Relaxed structures from a DFT study of interstitial H in amorphous In-Ga-Zn oxide (In:Ga:Zn = 1:4:1)

They can include metastable forms and reference structures, such as a clean host or a free molecule. Learned potentials proposed many of the starting structures, and made any amorphous part.

A periodic cell (Ga48HIn12O102Zn12, charge -1), relaxed in HSE06:
175
Lattice="12.8 0 0 0 12.8 0 0 0 12.8" pbc="T T T"
O 7.585 4.613 0.139
O 5.305 0.137 0.202
O 10.945 10.737 0.179
O 0.022 3.847 0.322
Zn 11.968 5.646 0.266
O 2.742 5.927 0.322
O 11.796 1.221 0.553
Ga 5.333 2.026 0.577
O 9.663 3.002 0.579
O 5.162 4.018 0.603
Zn 1.604 7.553 0.733
O 8.232 10.081 0.669
In 6.837 11.587 0.66
Ga 1.365 10.617 0.833
Ga 2.661 0.764 1.128
O 10.355 5.678 1.238
Zn 8.712 1.45 1.255
Zn 1.483 4.621 1.296
Ga 4.184 8.928 1.431
O 7.994 6.916 1.534
O 11.084 8.544 1.593
Ga 9.796 10.108 1.638
O 2.751 11.789 1.576
O 6.801 2.183 1.721
In 4.238 5.482 1.795
O 0.402 6.36 1.785
O 5.531 10.149 1.813
Ga 6.976 4.126 1.866
O 5 7.365 1.907
O 2.385 9.03 1.927
O 4.069 1.643 1.994
Ga 10.054 4.061 2.028
O 1.468 1.816 2.092
Ga 12.446 1.814 2.17
Ga 9.675 7.218 2.179
H 11.746 8.763 2.279
Zn 6.788 8.04 2.427
O 0.446 11.104 2.459
O 7.1 12.182 2.649
O 11.528 3.276 2.921
O 2.671 4.407 2.859
O 10.105 11.416 2.916
O 8.489 4.139 2.989
O 8.94 8.876 2.993
O 9.326 1.249 3.084
O 5.711 4.726 3.125
In 5.687 0.992 3.269
Ga 2.082 11.589 3.3
Ga 12.467 6.824 3.402
O 12.082 0.658 3.611
Ga 6.081 10.69 3.582
Ga 11.804 11.539 3.569
O 10.614 6.563 3.71
O 0.107 8.575 3.768
In 2.676 2.417 3.856
Ga 8.483 12.535 3.937
Ga 1.978 8.723 4.134
O 6.188 8.877 4.091
O 4.988 12.046 4.207
O 3.185 7.339 4.286
O 2.874 10.315 4.322
Ga 10.61 1.376 4.405
O 2.219 0.229 4.481
Zn 8.287 2.942 4.478
Zn 12.382 4.049 4.492
Zn 2.372 5.578 4.487
O 7.276 1.223 4.643
O 4.674 2.408 4.612
O 0.459 5.769 4.654
Ga 8.882 9.447 4.741
O 7.721 10.944 4.798
Ga 5.268 4.31 4.881
O 1.037 2.893 5.069
O 12.734 11.238 5.12
O 10.615 9.888 5.188
In 4.976 7.805 5.325
O 9.757 0.043 5.441
O 10.134 2.808 5.393
Ga 9.995 6.699 5.455
O 5.968 6.007 5.642
O 3.582 4.617 5.711
O 8.581 7.842 5.725
Ga 12.292 9.191 5.652
O 6.813 3.609 5.803
Ga 0.957 12.612 5.814
In 3.816 11.555 5.862
O 1.279 8.749 5.993
O 9.187 5.181 6.116
O 11.536 7.39 6.179
In 6.069 1.619 6.318
O 5.375 10.251 6.423
O 12.024 4.4 6.531
Ga 7.375 5.25 6.544
Ga 0.39 2.796 6.845
Zn 10.451 11.02 6.819
Ga 7.047 11.06 6.819
O 4.425 0.459 6.939
O 0.131 0.965 6.91
Ga 12.679 6.136 6.917
Ga 10.165 3.703 7.039
O 2.015 11.572 6.956
O 7.362 0.04 7.097
Ga 9.093 0.661 7.13
O 3.965 8.185 7.109
O 8.63 10.101 7.113
O 1.722 6.269 7.19
Ga 2.97 4.879 7.433
Ga 2.189 8.067 7.426
Ga 8.205 8.377 7.541
O 12.066 9.962 7.526
O 8.808 2.385 7.793
O 1.764 3.484 7.909
O 6.503 7.855 7.923
Ga 5.232 9.211 8.126
O 10.324 12.505 8.064
Ga 0.902 10.721 8.153
O 11.656 2.599 8.267
O 5.896 2.229 8.377
O 7.433 5.372 8.376
O 10.225 4.809 8.57
O 6.46 10.579 8.61
Ga 4.502 0.986 8.671
O 12.394 6.913 8.653
O 9.411 7.641 8.69
O 4.002 5.351 8.813
O 1.754 9.236 8.813
In 11.915 0.624 9.017
Zn 5.74 6.185 8.955
In 11.301 8.675 9.132
Ga 7.532 2.211 9.242
Ga 8.962 5.931 9.288
O 0.506 11.964 9.419
O 3.011 1.656 9.506
Ga 11.436 3.908 9.549
Ga 1.524 3.112 9.727
O 4.521 8.811 9.795
O 7.894 0.495 9.898
O 0.28 4.57 9.978
Ga 6.805 11.703 9.961
O 5.135 12.688 9.982
Ga 0.442 6.406 10.194
O 2.128 7.066 10.447
O 0.382 1.857 10.585
O 8.507 10.918 10.63
O 7.72 3.341 10.662
In 2.591 9.128 10.786
O 5.545 5.685 10.945
Zn 1.587 12.58 10.911
O 10.911 0.152 10.968
Ga 3.643 2.276 11.115
O 10.732 3.237 11.073
O 2.646 3.787 11.067
O 9.155 5.643 11.064
In 3.496 5.687 11.053
Ga 9.129 12.613 11.116
O 2.941 11.149 11.202
Ga 5.529 8.973 11.321
O 7.142 8.21 11.432
O 5.387 2.446 11.51
O 5.947 10.821 11.552
Ga 4.441 12.077 11.6
Ga 6.24 4.17 11.7
O 12.393 6.88 11.726
Ga 8.486 9.458 11.736
Ga 9.092 3.921 11.84
In 11.668 8.908 11.928
Ga 12.145 2.531 12.046
O 2.905 0.932 12.127
O 9.73 8.217 12.107
Zn 8.261 6.757 12.415
O 4.051 8.711 12.381
O 1.008 9.181 12.46
Ga 11.709 12.319 12.537
O 0.684 12.006 12.56
O 8.427 0.091 12.775
